Relaxed point defects in Ti3NbC2 (R-3m)

Each is one defect in a periodic cell, named by the atoms that it adds and removes. Nearby atoms may have rearranged, and its site needn't be the most stable one. Unless it was free, the lattice is the bulk crystal's, which may come from another functional.

Ge in place of one C atom (C23GeNb12Ti36), relaxed in r2SCAN:
72
Lattice="3.0983 -1.7888 9.6994 3.0983 8.9442 -4.8497 -9.295 5.3665 0" pbc="T T T"
Ti -3.076 10.68 -3.711
Ti 1.278 7.896 -3.596
Nb 0.019 3.615 -1.201
Ti -1.534 6.29 -1.159
Nb -3.097 8.969 -1.171
Ti -4.606 6.277 -1.14
Ti 1.568 6.26 -1.141
Ti -6.168 8.988 -1.136
Ti -0.014 8.975 -1.142
Ti -4.635 11.623 -1.113
C -1.563 2.735 -0.019
C -6.136 5.369 0.007
C -3.074 5.402 -0.017
C 0.008 5.399 -0.009
C -7.713 8.103 0.002
C -4.63 8.065 0.009
C -1.544 8.065 -0.003
C 1.561 8.069 -0.032
C -3.09 10.748 0.028
C -6.179 10.758 0.004
Ge 0.006 0 0.156
Ti -4.587 4.484 1.139
Ti -1.56 4.526 1.126
Ti 1.579 4.527 1.141
Ti -3.08 7.169 1.145
Ti 3.096 7.172 1.114
Ti -1.525 9.846 1.142
Ti -4.652 9.85 1.15
Nb -3.102 1.796 1.178
Nb -6.174 7.176 1.201
Nb 0.018 7.178 1.168
Ti 0 2.106 1.253
Ti -7.473 4.317 1.267
Nb 0.006 0.001 3.593
Nb 3.078 5.337 3.649
Ti -3.091 10.521 3.642
Ti -4.662 2.696 3.721
Ti -1.579 2.687 3.708
Ti 1.564 2.673 3.709
Ti -0.015 5.344 3.691
Ti -6.183 5.364 3.737
Nb -3.116 5.359 3.678
Ti -4.667 8.01 3.714
Ti -1.539 8.011 3.709
Ti 1.518 8.033 3.691
C 1.548 -0.89 4.841
C -3.102 1.795 4.848
C -0.007 1.775 4.817
C -1.556 4.466 4.847
C 1.529 4.455 4.841
C -0.015 7.123 4.832
C 3.05 7.147 4.832
C -4.653 4.463 4.879
C -6.206 7.133 4.855
C -3.099 7.138 4.859
C -4.674 9.788 4.852
C -1.518 9.79 4.854
Ti -1.54 0.893 5.968
Ti 1.537 0.894 5.964
Ti 3.069 3.531 5.991
Ti -3.089 3.559 5.992
Nb -0.007 3.556 6.018
Ti -1.548 6.244 5.994
Ti 1.5 6.249 5.976
Ti -4.656 6.265 5.999
Nb -6.202 3.585 6.087
Nb -3.101 8.92 6.05
Ti 1.386 -0.797 8.47
Nb -3.068 1.776 8.506
Ti 0.001 1.831 8.541
Ti -4.457 4.578 8.493
C -1.534 0.889 9.691
